Relaxed point defects in TbCaAlTe4 (Pnma)

Each is one defect in a periodic cell, named by the atoms that it adds and removes. Nearby atoms may have rearranged, and its site needn't be the most stable one. Unless it was free, the lattice is the bulk crystal's, which may come from another functional.

One Te vacancy (Al8Ca8Tb8Te31, charge +2), relaxed in r2SCAN+rVV10:
55
Lattice="0 8.8803 -7.1349 0 8.8803 7.1349 15.4018 0 0" pbc="T T T"
Te 10.21 8.986 -5.375
Te 14.256 11.053 -5.375
Te 6.342 6.656 -5.287
Al 0.906 11.767 -4.034
Tb 7.773 4.463 -3.581
Tb 7.704 8.881 -3.587
Ca 3.776 6.498 -3.523
Ca 11.635 11.072 -3.508
Al 14.094 6.697 -2.804
Te 12.91 4.571 -1.827
Te 1.155 6.71 -1.809
Te 8.872 6.703 -1.789
Te 5.155 8.742 -1.83
Te 12.897 8.767 -1.765
Te 8.978 11.102 -1.849
Te 5.171 13.453 -1.815
Te 8.84 15.54 -1.762
Te 1.395 2.123 -1.663
Te 5.302 4.566 -1.734
Te 1.376 11.061 -1.666
Te 12.95 13.351 -1.749
Al 6.399 15.507 -0.756
Al 6.448 6.723 -0.749
Ca 4.166 2.264 -0.148
Tb 0.01 4.433 -0.124
Ca 4.111 11.114 -0.035
Ca 11.392 6.647 0.058
Tb 15.343 8.854 0.068
Tb 0.022 13.325 0.083
Ca 11.383 15.489 0.06
Al 8.998 11.071 0.748
Al 9.022 2.217 0.756
Te 14.115 6.56 1.714
Te 2.528 8.987 1.726
Te 10.215 13.185 1.735
Te 14.153 15.63 1.709
Te 6.566 2.229 1.781
Te 2.555 4.254 1.758
Te 10.22 4.307 1.785
Te 6.388 6.688 1.845
Te 10.211 8.996 1.778
Te 6.582 11.113 1.821
Te 2.539 13.157 1.826
Te 14.297 11.102 1.862
Al 1.354 11.042 2.828
Ca 3.721 6.685 3.499
Tb 7.71 4.459 3.564
Tb 7.722 8.888 3.588
Ca 11.663 11.142 3.563
Al 14.085 6.552 4.31
Te 12.724 8.645 5.184
Te 9.047 11.116 5.291
Te 1.13 6.681 5.369
Te 5.178 8.728 5.375
Tb 15.083 8.878 6.862

One Te vacancy (Al8Ca8Tb8Te31, charge -2), relaxed in r2SCAN+rVV10:
55
Lattice="0 8.8803 -7.1349 0 8.8803 7.1349 15.4018 0 0" pbc="T T T"
Te 2.552 9.015 -5.362
Te 10.214 9.002 -5.436
Te 6.422 6.641 -5.305
Te 14.266 11.101 -5.349
Al 1.313 11.103 -4.343
Tb 7.748 8.983 -3.712
Ca 3.76 6.645 -3.631
Ca 11.583 11.105 -3.596
Tb 7.742 4.398 -3.513
Al 14.111 6.673 -2.798
Te 8.86 6.766 -1.854
Te 5.204 8.826 -1.899
Te 8.957 11.103 -1.874
Te 5.203 13.38 -1.894
Te 12.92 4.567 -1.778
Te 1.166 6.681 -1.795
Te 12.896 8.78 -1.805
Te 12.893 13.425 -1.8
Te 8.855 15.433 -1.847
Te 1.162 15.521 -1.795
Te 1.387 2.22 -1.71
Te 8.879 2.222 -1.681
Te 5.225 4.609 -1.73
Te 1.324 11.099 -1.72
Al 6.438 6.761 -0.8
Al 6.434 15.446 -0.797
Ca 4.035 11.099 -0.066
Ca 4.087 2.222 -0.038
Tb 0.022 4.445 -0.004
Ca 11.377 6.676 0.033
Tb 15.38 8.896 0.004
Tb 15.381 13.304 0.007
Ca 11.376 15.533 0.036
Al 9.016 11.101 0.779
Al 8.529 2.222 1.135
Te 10.206 4.325 1.699
Te 14.09 6.659 1.711
Te 14.092 15.547 1.713
Te 2.553 4.31 1.772
Te 6.42 6.689 1.829
Te 2.509 9.007 1.769
Te 10.234 9.005 1.819
Te 6.561 11.104 1.793
Te 14.226 11.097 1.837
Te 2.516 13.192 1.768
Te 10.228 13.2 1.819
Al 1.298 11.101 2.794
Tb 7.742 4.344 3.424
Ca 3.762 6.679 3.507
Tb 7.745 8.922 3.621
Ca 11.55 11.103 3.731
Al 14.108 6.648 4.335
Te 5.23 8.719 5.405
Te 12.923 8.755 5.356
Tb 0.025 8.88 7.131

One Te vacancy (Al8Ca8Tb8Te31, charge +1, atomic moments summing to 0.3 μB), relaxed in r2SCAN+rVV10:
55
Lattice="0 8.8803 -7.1349 0 8.8803 7.1349 15.4018 0 0" pbc="T T T"
Te 10.186 8.989 -5.367
Te 6.329 6.662 -5.277
Al 1.289 11.072 -4.39
Tb 7.69 8.88 -3.571
Ca 3.757 6.497 -3.508
Ca 11.67 11.076 -3.519
Al 14.085 6.698 -2.806
Te 12.904 4.586 -1.804
Te 1.146 6.7 -1.822
Te 8.869 6.69 -1.784
Te 5.16 8.723 -1.803
Te 12.9 8.778 -1.761
Te 1.342 11.096 -1.767
Te 8.999 11.096 -1.844
Te 5.18 13.448 -1.788
Te 12.917 13.408 -1.772
Te 1.351 2.181 -1.667
Te 5.303 4.525 -1.727
Te 8.822 15.557 -1.75
Al 6.375 15.531 -0.75
Al 6.443 6.685 -0.742
Ca 4.053 2.266 -0.056
Ca 4.02 11.098 -0.063
Tb 0.005 4.471 -0.027
Tb 0.019 8.908 0.001
Tb 0.028 13.328 -0.009
Ca 11.409 6.665 0.071
Ca 11.394 15.509 0.056
Al 9.003 2.22 0.76
Al 8.991 11.072 0.757
Te 14.118 6.666 1.718
Te 10.214 13.182 1.743
Te 14.139 15.59 1.713
Te 6.555 2.233 1.795
Te 14.232 2.243 1.754
Te 2.528 4.279 1.761
Te 10.205 4.311 1.788
Te 2.528 9.01 1.78
Te 10.193 9 1.806
Te 6.558 11.119 1.796
Te 14.302 11.12 1.814
Te 2.523 13.178 1.797
Te 6.384 6.682 1.858
Al 1.335 11.081 2.835
Ca 3.697 6.656 3.511
Tb 7.758 13.338 3.548
Tb 7.709 4.46 3.584
Tb 7.683 8.902 3.598
Ca 11.695 11.142 3.582
Al 14.115 6.596 4.314
Te 12.786 8.691 5.242
Te 9.043 11.119 5.291
Te 1.143 6.733 5.39
Te 5.148 8.75 5.394
Tb 15.147 8.931 6.991

One Te vacancy (Al8Ca8Tb8Te31, charge -1, atomic moments summing to 0.5 μB), relaxed in r2SCAN+rVV10:
55
Lattice="0 8.8803 -7.1349 0 8.8803 7.1349 15.4018 0 0" pbc="T T T"
Te 2.549 9.023 -5.356
Te 10.209 9.008 -5.433
Te 6.417 6.647 -5.309
Al 1.315 11.104 -4.332
Tb 7.751 8.983 -3.706
Ca 3.75 6.646 -3.632
Ca 11.602 11.103 -3.593
Tb 7.738 4.4 -3.514
Al 14.107 6.674 -2.805
Te 8.859 6.763 -1.857
Te 5.21 8.818 -1.891
Te 8.972 11.104 -1.863
Te 5.209 13.39 -1.885
Te 8.855 15.436 -1.852
Te 12.922 4.574 -1.779
Te 1.156 6.684 -1.791
Te 12.895 8.772 -1.805
Te 12.893 13.43 -1.802
Te 1.155 15.517 -1.791
Te 1.398 2.22 -1.713
Te 8.888 2.221 -1.69
Te 5.217 4.611 -1.733
Te 1.326 11.099 -1.721
Al 6.438 6.753 -0.798
Al 6.436 15.454 -0.794
Ca 4.041 11.099 -0.067
Ca 4.105 2.22 -0.033
Tb 0.023 4.447 -0.008
Ca 11.367 6.672 0.041
Tb 15.376 8.898 0.006
Tb 15.377 13.305 0.007
Ca 11.368 15.535 0.041
Al 9.014 11.103 0.776
Al 8.534 2.221 1.102
Te 10.203 4.316 1.704
Te 14.086 6.659 1.718
Te 14.087 15.549 1.717
Te 14.277 2.223 1.781
Te 2.549 4.301 1.773
Te 6.414 6.679 1.823
Te 2.503 9.012 1.772
Te 10.23 9.012 1.816
Te 6.562 11.102 1.795
Te 14.234 11.101 1.832
Te 2.507 13.188 1.769
Te 10.225 13.197 1.817
Al 1.299 11.102 2.803
Tb 7.746 4.341 3.43
Ca 3.751 6.677 3.505
Tb 7.741 8.919 3.618
Ca 11.564 11.103 3.73
Al 14.107 6.646 4.33
Te 5.223 8.717 5.398
Te 12.927 8.75 5.353
Tb 0.026 8.877 7.128

One Ca vacancy (Al8Ca7Tb8Te32, charge -1, atomic moments summing to 0.6 μB), relaxed in r2SCAN+rVV10:
55
Lattice="0 8.8803 -7.1349 0 8.8803 7.1349 15.4018 0 0" pbc="T T T"
Tb 0.012 8.88 -7.126
Te 6.4 6.684 -5.318
Te 2.486 9.016 -5.312
Te 10.172 9.004 -5.339
Te 6.551 11.101 -5.328
Te 14.251 11.103 -5.348
Al 1.271 11.103 -4.248
Ca 3.755 6.669 -3.602
Tb 7.641 8.871 -3.496
Ca 11.678 11.104 -3.528
Tb 7.64 13.331 -3.497
Al 14.104 6.652 -2.827
Te 5.202 4.52 -1.799
Te 12.901 4.564 -1.783
Te 1.148 6.641 -1.815
Te 8.847 6.602 -1.82
Te 12.902 8.745 -1.807
Te 9.031 11.102 -1.835
Te 12.903 13.46 -1.805
Te 1.321 2.219 -1.732
Te 5.168 8.768 -1.693
Te 1.513 11.102 -1.666
Te 5.175 13.434 -1.688
Al 6.389 6.65 -0.819
Al 6.394 15.555 -0.82
Tb 0.051 8.93 -0.06
Tb 0.05 13.272 -0.058
Ca 3.987 2.221 -0.019
Tb 0.012 4.442 0.006
Ca 11.388 6.655 0.045
Ca 11.388 15.552 0.043
Al 8.983 2.221 0.763
Al 8.956 11.101 0.782
Te 14.101 6.695 1.699
Te 6.489 11.101 1.671
Te 14.096 15.51 1.697
Te 2.484 4.31 1.819
Te 10.167 4.321 1.796
Te 6.399 6.638 1.817
Te 2.527 8.999 1.768
Te 10.219 9.013 1.775
Te 14.285 11.101 1.781
Te 2.529 13.198 1.764
Te 10.218 13.19 1.77
Al 1.354 11.1 2.771
Ca 3.755 6.651 3.537
Tb 7.661 8.94 3.485
Tb 7.662 13.264 3.484
Ca 11.7 11.104 3.609
Al 14.107 6.672 4.31
Te 1.149 6.679 5.324
Te 8.852 6.721 5.309
Te 5.202 8.802 5.337
Te 12.904 8.762 5.349
Te 9.014 11.105 5.28

One interstitial Te atom (Al8Ca8Tb8Te33, charge -2), relaxed in r2SCAN+rVV10:
57
Lattice="0 8.8803 -7.1349 0 8.8803 7.1349 15.4018 0 0" pbc="T T T"
Te 2.448 8.744 -5.367
Te 10.25 8.992 -5.435
Te 6.27 6.659 -5.228
Al 1.259 10.768 -4.22
Tb 7.778 8.848 -3.619
Ca 11.793 11.026 -3.568
Tb 7.69 13.287 -3.557
Ca 3.568 6.657 -3.126
Al 13.584 6.659 -2.953
Te 0.624 6.661 -2.302
Te 9.085 11.093 -1.881
Te 12.899 13.437 -1.882
Te 5.389 4.44 -1.751
Te 8.903 6.657 -1.8
Te 5.392 8.876 -1.754
Te 5.143 13.481 -1.831
Te 1.164 15.541 -1.776
Te 8.745 15.538 -1.76
Te 12.869 4.499 -1.659
Te 12.869 8.819 -1.663
Te 1.32 2.309 -1.625
Te 1.314 11.01 -1.625
Al 6.427 6.658 -0.773
Al 6.304 15.539 -0.713
Ca 11.348 15.54 -0.146
Tb 15.34 0.029 -0.006
Ca 3.977 2.099 0.011
Ca 3.977 11.215 0.006
Tb 15.341 13.292 -0.003
Tb 0.44 4.698 0.057
Te 2.818 6.664 0.115
Ca 11.443 6.66 0.076
Tb 0.444 8.625 0.059
Al 9.046 2.232 0.728
Al 9.045 11.084 0.728
Te 13.851 15.541 1.567
Te 6.603 2.194 1.749
Te 14.332 2.315 1.745
Te 14.117 6.666 1.722
Te 14.333 11.003 1.745
Te 6.602 11.12 1.749
Te 10.245 13.205 1.699
Te 10.222 4.303 1.809
Te 6.528 6.657 1.836
Te 10.227 9.018 1.811
Te 2.455 13.454 1.766
Te 2.624 3.899 2.13
Te 2.621 9.424 2.132
Al 1.259 11.436 2.916
Ca 3.633 6.66 3.206
Tb 7.773 13.348 3.516
Tb 7.693 8.908 3.577
Ca 11.792 11.177 3.567
Al 14.161 6.662 4.306
Te 5.146 8.719 5.303
Te 12.899 8.768 5.253
Te 9.083 11.107 5.254

One interstitial Te atom (Al8Ca8Tb8Te33, charge -1, atomic moments summing to 0.6 μB), relaxed in r2SCAN+rVV10:
57
Lattice="0 8.8803 -7.1349 0 8.8803 7.1349 15.4018 0 0" pbc="T T T"
Te 2.473 8.818 -5.384
Te 10.262 8.999 -5.414
Te 6.336 6.658 -5.252
Al 1.269 10.83 -4.224
Tb 7.781 8.866 -3.61
Ca 11.773 11.051 -3.552
Tb 7.688 13.3 -3.57
Ca 3.684 6.659 -3.355
Al 13.577 6.657 -2.904
Te 0.725 6.652 -2.353
Te 9.073 11.107 -1.876
Te 5.359 4.477 -1.769
Te 8.913 6.659 -1.801
Te 5.362 8.845 -1.771
Te 12.902 13.439 -1.848
Te 5.169 13.466 -1.799
Te 12.884 8.82 -1.653
Te 1.153 15.542 -1.735
Te 1.329 2.301 -1.631
Te 12.88 4.497 -1.648
Te 1.333 11.021 -1.632
Al 6.458 6.66 -0.786
Al 6.35 15.54 -0.732
Ca 11.363 15.541 -0.093
Tb 15.343 0.047 0.006
Ca 3.997 2.149 0.001
Tb 0.34 4.652 0.035
Te 2.631 6.664 -0.044
Tb 0.343 8.67 0.031
Ca 3.999 11.168 0
Tb 15.344 13.275 0.007
Ca 11.428 6.661 0.106
Al 9.044 2.224 0.732
Al 9.041 11.091 0.73
Te 13.91 15.541 1.63
Te 14.111 6.665 1.736
Te 10.253 13.199 1.717
Te 2.476 13.379 1.747
Te 6.602 2.196 1.752
Te 14.323 2.318 1.767
Te 10.215 4.304 1.804
Te 6.422 6.656 1.829
Te 10.22 9.017 1.808
Te 14.326 11.001 1.766
Te 6.601 11.119 1.753
Te 2.602 3.989 2.101
Te 2.602 9.33 2.101
Al 1.27 11.371 2.911
Ca 3.642 6.659 3.392
Tb 7.778 13.332 3.526
Tb 7.69 8.896 3.564
Ca 11.772 11.153 3.582
Al 14.155 6.66 4.326
Te 5.17 8.733 5.332
Te 12.903 8.762 5.285
Te 9.073 11.094 5.26
Te 8.782 6.658 5.351

One interstitial Tb atom (Al8Ca8Tb9Te32, charge +3), relaxed in r2SCAN+rVV10:
57
Lattice="0 8.8803 -7.1349 0 8.8803 7.1349 15.4018 0 0" pbc="T T T"
Tb 0.072 8.85 -7.091
Te 10.246 9.108 -5.353
Te 6.428 6.696 -5.286
Te 2.521 8.994 -5.328
Te 14.239 11.102 -5.26
Te 6.404 11.103 -5.247
Al 1.436 11.101 -4.281
Tb 7.688 4.48 -3.581
Ca 3.75 6.616 -3.605
Tb 7.632 8.876 -3.475
Tb 7.63 13.329 -3.475
Ca 11.708 11.101 -3.247
Al 14.148 6.692 -2.831
Te 5.241 4.536 -1.754
Te 12.889 4.489 -1.801
Te 1.147 6.613 -1.802
Te 8.861 6.666 -1.784
Te 8.968 11.103 -1.819
Te 8.864 15.536 -1.785
Te 1.252 2.219 -1.705
Te 5.169 8.737 -1.744
Te 12.891 8.678 -1.747
Te 1.311 11.098 -1.712
Te 5.168 13.467 -1.742
Te 12.891 13.522 -1.746
Al 6.411 6.65 -0.751
Al 6.413 15.553 -0.753
Ca 3.946 2.218 -0.104
Tb 11.841 2.22 -0.03
Tb 0.073 4.472 0.043
Tb 0.049 8.856 0.011
Ca 4.007 11.099 -0.02
Tb 0.049 13.345 0.011
Ca 11.352 6.669 0.071
Ca 11.354 15.533 0.072
Al 8.722 2.219 0.806
Al 8.937 11.101 0.784
Te 14.033 6.67 1.725
Te 14.314 11.101 1.739
Te 14.033 15.533 1.723
Te 10.245 4.212 1.779
Te 2.524 4.326 1.803
Te 2.516 8.999 1.802
Te 10.162 8.99 1.754
Te 2.52 13.2 1.796
Te 10.161 13.212 1.755
Te 6.422 6.627 1.851
Te 6.533 11.099 1.852
Al 1.335 11.101 2.816
Ca 11.725 11.1 3.33
Ca 3.747 6.702 3.531
Tb 7.689 8.84 3.556
Al 14.148 6.628 4.306
Te 1.147 6.706 5.336
Te 12.89 8.833 5.336
Te 9.132 11.102 5.344
Te 5.239 8.783 5.38

One interstitial Tb atom (Al8Ca8Tb9Te32, charge +2, atomic moments summing to 0.5 μB), relaxed in r2SCAN+rVV10:
57
Lattice="0 8.8803 -7.1349 0 8.8803 7.1349 15.4018 0 0" pbc="T T T"
Tb 0.021 8.898 -7.088
Te 10.217 9.074 -5.358
Te 6.42 6.68 -5.276
Te 2.516 8.976 -5.334
Te 6.43 11.101 -5.261
Te 14.234 11.104 -5.223
Al 1.43 11.099 -4.315
Tb 7.697 4.467 -3.57
Ca 3.737 6.619 -3.6
Tb 7.653 8.875 -3.495
Tb 7.651 13.328 -3.496
Ca 11.692 11.099 -3.325
Al 14.17 6.691 -2.805
Te 5.239 4.537 -1.75
Te 12.875 4.515 -1.812
Te 1.168 6.606 -1.774
Te 8.86 6.667 -1.779
Te 5.182 8.736 -1.755
Te 12.896 8.696 -1.757
Te 8.974 11.103 -1.821
Te 12.892 13.502 -1.756
Te 8.864 15.535 -1.78
Te 1.262 2.22 -1.715
Te 1.309 11.1 -1.726
Te 5.183 13.465 -1.75
Al 6.412 6.65 -0.746
Al 6.415 15.55 -0.746
Ca 3.935 2.218 -0.082
Tb 11.865 2.221 -0.025
Tb 0.022 4.427 0.045
Tb 0.04 8.856 0.006
Ca 3.998 11.098 -0.035
Tb 0.04 13.347 0.005
Ca 11.382 6.673 0.07
Ca 11.383 15.528 0.071
Al 8.76 2.22 0.788
Al 8.939 11.101 0.783
Te 14.051 6.669 1.738
Te 14.297 11.102 1.744
Te 14.051 15.538 1.738
Te 10.216 4.247 1.776
Te 2.516 4.341 1.798
Te 2.52 9.002 1.796
Te 10.164 8.992 1.755
Te 6.529 11.099 1.846
Te 2.523 13.199 1.791
Te 10.162 13.21 1.755
Te 6.417 6.64 1.859
Al 1.321 11.102 2.806
Ca 11.71 11.101 3.397
Ca 3.734 6.697 3.536
Tb 7.698 8.853 3.567
Al 14.166 6.629 4.331
Te 12.878 8.807 5.328
Te 9.107 11.102 5.333
Te 1.163 6.718 5.362
Te 5.236 8.779 5.384

One interstitial Al atom (Al9Ca8Tb8Te32, charge +3), relaxed in r2SCAN+rVV10:
57
Lattice="0 8.8803 -7.1349 0 8.8803 7.1349 15.4018 0 0" pbc="T T T"
Te 2.427 8.889 -5.367
Te 10.111 9.084 -5.399
Te 6.306 6.643 -5.266
Al 1.378 10.981 -4.269
Ca 3.626 6.642 -3.586
Tb 7.701 8.841 -3.551
Ca 11.731 11.134 -3.549
Tb 7.812 13.292 -3.422
Al 14.053 6.729 -2.823
Te 9.076 2.345 -1.852
Te 5.15 13.454 -1.915
Te 12.809 4.622 -1.835
Te 1.108 6.691 -1.813
Te 8.887 6.67 -1.82
Te 5.15 8.802 -1.84
Te 12.89 8.823 -1.786
Te 9.024 11.038 -1.839
Te 12.868 13.461 -1.781
Te 1.387 11.156 -1.712
Te 8.822 15.53 -1.709
Te 5.205 4.544 -1.606
Al 6.474 6.824 -0.858
Al 6.361 15.467 -0.754
Ca 3.75 1.875 -0.227
Tb 15.284 4.48 -0.154
Tb 15.239 0.052 0.003
Tb 0.007 8.917 -0.019
Ca 4.023 11.174 -0.03
Tb 15.378 13.363 -0.008
Ca 11.481 6.73 0.075
Ca 11.407 15.564 0.059
Al 9.047 2.346 0.731
Al 8.959 11.075 0.773
Al 5.162 4.489 1.07
Te 6.482 2.262 1.684
Te 2.599 4.302 1.735
Te 14.169 6.668 1.714
Te 2.539 9.052 1.744
Te 14.25 11.123 1.732
Te 10.195 13.178 1.723
Te 14.035 15.566 1.722
Te 10.179 4.412 1.808
Te 6.353 6.684 1.793
Te 10.144 8.973 1.788
Te 2.502 13.231 1.781
Te 14.373 2.364 1.852
Te 6.533 11.048 1.857
Al 1.285 11.124 2.742
Tb 7.774 13.339 3.467
Ca 3.538 6.787 3.582
Ca 11.743 11.101 3.552
Tb 7.826 8.982 3.729
Al 14.05 6.67 4.32
Te 5.253 8.708 5.312
Te 12.803 8.759 5.312
Te 1.169 11.103 5.346
Te 1.074 6.738 5.387

Te in place of one Ca atom (Al8Ca7Tb8Te33, charge -2), relaxed in r2SCAN+rVV10:
56
Lattice="0 8.8803 -7.1349 0 8.8803 7.1349 15.4018 0 0" pbc="T T T"
Tb 15.398 8.881 -7.086
Te 6.37 6.729 -5.402
Te 10.242 9.062 -5.412
Te 2.502 9.08 -5.329
Te 14.22 11.117 -5.331
Al 1.249 11.158 -4.257
Ca 3.688 6.642 -3.678
Tb 7.736 8.895 -3.64
Ca 11.73 11.093 -3.471
Tb 7.69 13.368 -3.526
Al 14.062 6.706 -2.809
Te 1.098 6.606 -1.853
Te 8.912 6.631 -1.941
Te 5.266 8.777 -1.914
Te 9.043 11.111 -1.874
Te 5.227 4.573 -1.831
Te 12.847 4.615 -1.769
Te 5.181 13.506 -1.835
Te 12.92 13.474 -1.784
Te 13.032 8.826 -1.697
Te 1.466 11.181 -1.708
Te 1.195 15.502 -1.673
Te 1.208 2.401 -1.547
Al 6.474 6.689 -0.906
Al 6.378 15.597 -0.902
Ca 3.969 2.299 -0.033
Ca 11.376 6.727 0.02
Tb 0.069 13.273 0.018
Ca 11.417 15.587 -0.015
Tb 15.307 4.56 0.119
Tb 0.342 8.897 0.064
Te 3.397 8.722 0.63
Al 9.036 2.298 0.73
Al 8.991 11.15 0.742
Te 6.521 11.13 1.606
Te 6.59 2.273 1.743
Te 6.636 6.658 1.713
Te 14.001 6.766 1.749
Te 14.168 11.159 1.722
Te 10.221 13.251 1.727
Te 14.046 15.544 1.716
Te 10.265 4.338 1.8
Te 2.447 4.382 1.82
Te 10.267 9.088 1.752
Te 2.576 13.12 1.761
Te 1.71 8.933 2.8
Al 1.079 11.46 2.987
Ca 3.895 6.765 3.28
Tb 7.701 9 3.449
Tb 7.647 13.309 3.397
Ca 11.702 11.167 3.613
Al 14.175 6.664 4.362
Te 9.011 11.179 5.247
Te 8.863 6.777 5.282
Te 12.951 8.798 5.327
Te 5.218 8.876 5.262

Te in place of one Ca atom (Al8Ca7Tb8Te33, charge -1, atomic moments summing to 0.6 μB), loosely relaxed in r2SCAN+rVV10:
56
Lattice="0 8.8803 -7.1349 0 8.8803 7.1349 15.4018 0 0" pbc="T T T"
Tb 15.375 8.909 -7.089
Te 6.373 6.738 -5.36
Te 10.262 9.074 -5.412
Te 2.499 9.079 -5.349
Te 14.251 11.142 -5.308
Al 1.285 11.152 -4.251
Ca 3.686 6.673 -3.669
Tb 7.791 8.896 -3.648
Ca 11.724 11.119 -3.481
Tb 7.703 13.352 -3.499
Al 14.011 6.71 -2.829
Te 1.055 6.619 -1.894
Te 8.918 6.629 -1.916
Te 9.052 11.098 -1.855
Te 5.203 4.606 -1.81
Te 12.844 4.612 -1.764
Te 5.283 8.812 -1.847
Te 5.218 13.449 -1.754
Te 12.926 13.496 -1.807
Te 13.005 8.836 -1.708
Te 1.506 11.2 -1.687
Te 1.185 15.578 -1.738
Te 1.229 2.369 -1.617
Al 6.5 6.679 -0.865
Al 6.395 15.573 -0.86
Ca 4 2.282 -0.05
Ca 11.389 6.73 0.045
Tb 0.263 8.958 0.014
Tb 0.065 13.329 -0.029
Ca 11.405 15.576 -0.012
Tb 15.323 4.548 0.091
Te 3.291 8.349 0.444
Al 9.031 2.307 0.739
Al 8.958 11.13 0.759
Te 6.485 11.117 1.639
Te 14.066 6.798 1.732
Te 14.161 11.187 1.698
Te 2.568 13.179 1.728
Te 10.189 13.242 1.726
Te 14.042 15.559 1.697
Te 6.59 2.266 1.768
Te 2.471 4.365 1.795
Te 10.256 4.352 1.807
Te 6.605 6.647 1.758
Te 10.245 9.076 1.773
Te 1.949 9.019 2.72
Al 1.048 11.539 2.933
Ca 3.91 6.64 3.413
Tb 7.635 13.305 3.423
Tb 7.689 8.989 3.478
Ca 11.673 11.173 3.613
Al 14.148 6.706 4.341
Te 8.864 6.77 5.304
Te 5.207 8.83 5.295
Te 12.929 8.819 5.33
Te 8.993 11.178 5.262

Te in place of one Tb atom (Al8Ca8Tb7Te33, charge -3), loosely relaxed in r2SCAN+rVV10:
56
Lattice="0 8.8803 -7.1349 0 8.8803 7.1349 15.4018 0 0" pbc="T T T"
Te 14.219 6.85 -5.42
Te 2.572 8.969 -5.269
Te 10.215 8.977 -5.284
Te 6.609 11.073 -5.289
Te 6.373 6.585 -5.232
Te 14.225 11.105 -5.108
Al 1.29 11.01 -4.344
Ca 3.579 6.642 -3.553
Tb 7.708 4.379 -3.488
Tb 7.715 8.817 -3.53
Ca 11.741 11.102 -3.455
Tb 7.76 13.304 -3.509
Al 14.06 6.722 -2.872
Te 1.892 2.725 -2.035
Te 12.655 4.759 -1.828
Te 9.003 11.053 -1.776
Te 5.208 13.384 -1.821
Te 5.25 4.536 -1.679
Te 1.032 6.579 -1.709
Te 8.885 6.621 -1.726
Te 5.229 8.679 -1.74
Te 12.891 8.808 -1.711
Te 1.337 11.123 -1.708
Te 12.864 13.375 -1.684
Te 8.853 15.488 -1.652
Al 6.457 6.628 -0.686
Al 6.373 15.46 -0.721
Tb 15.163 4.011 -0.177
Ca 4 11.05 -0.115
Tb 0.065 13.541 -0.076
Tb 0.024 8.877 -0.001
Ca 4.013 2.089 0.111
Ca 11.453 6.751 0.162
Ca 11.507 15.401 0.304
Al 9.04 2.192 0.806
Al 8.977 11.057 0.837
Te 2.678 13.312 1.522
Te 2.392 4.26 1.658
Te 14.142 6.557 1.668
Te 14.368 11.239 1.656
Te 10.223 4.306 1.809
Te 2.566 9.015 1.758
Te 6.372 6.627 1.925
Te 10.2 9.017 1.883
Te 6.53 11.042 1.859
Te 10.234 13.076 1.912
Al 1.433 11.239 2.597
Ca 3.53 6.533 3.494
Tb 7.703 8.828 3.677
Ca 12.065 11.035 3.75
Al 14.06 6.545 4.28
Te 12.403 8.376 5.209
Te 1.06 6.762 5.259
Te 9.111 11.052 5.337
Te 5.153 8.649 5.38
Te 14.798 10.134 5.484

Te in place of one Tb atom (Al8Ca8Tb7Te33, charge -2, atomic moments summing to 0.6 μB), relaxed in r2SCAN+rVV10:
56
Lattice="0 8.8803 -7.1349 0 8.8803 7.1349 15.4018 0 0" pbc="T T T"
Te 14.198 6.866 -5.458
Te 2.544 8.964 -5.319
Te 10.219 8.958 -5.324
Te 6.621 11.079 -5.281
Te 6.382 6.6 -5.245
Te 14.256 11.157 -5.183
Al 1.348 11.015 -4.352
Ca 3.629 6.685 -3.577
Tb 7.677 4.382 -3.507
Tb 7.727 8.819 -3.535
Ca 11.708 11.063 -3.494
Tb 7.77 13.313 -3.518
Al 14.062 6.749 -2.908
Te 1.815 2.631 -1.93
Te 12.702 4.752 -1.875
Te 1.058 6.647 -1.761
Te 9.018 11.059 -1.798
Te 5.223 13.391 -1.811
Te 5.212 4.539 -1.706
Te 8.868 6.607 -1.74
Te 5.241 8.701 -1.744
Te 12.896 8.816 -1.722
Te 1.302 11.13 -1.711
Te 12.905 13.318 -1.71
Te 8.856 15.506 -1.677
Al 6.436 6.621 -0.704
Al 6.383 15.478 -0.73
Tb 15.207 4.216 -0.174
Ca 3.99 11.059 -0.121
Tb 0.017 8.887 0.008
Tb 0.051 13.502 -0.006
Ca 4.059 2.101 0.123
Ca 11.427 6.733 0.115
Ca 11.49 15.379 0.238
Al 9.04 2.186 0.798
Al 8.974 11.056 0.813
Te 2.659 13.274 1.61
Te 2.413 4.283 1.672
Te 14.118 6.584 1.667
Te 10.24 4.294 1.792
Te 2.57 8.996 1.754
Te 6.53 11.043 1.831
Te 14.372 11.173 1.818
Te 6.378 6.62 1.906
Te 10.195 9.006 1.853
Te 10.208 13.091 1.887
Al 1.462 11.193 2.66
Ca 3.573 6.545 3.511
Tb 7.695 8.832 3.644
Ca 11.891 11.052 3.738
Al 14.105 6.492 4.283
Te 12.444 8.371 5.132
Te 1.071 6.727 5.288
Te 9.069 11.059 5.329
Te 5.166 8.671 5.373
Te 14.792 10.048 5.919
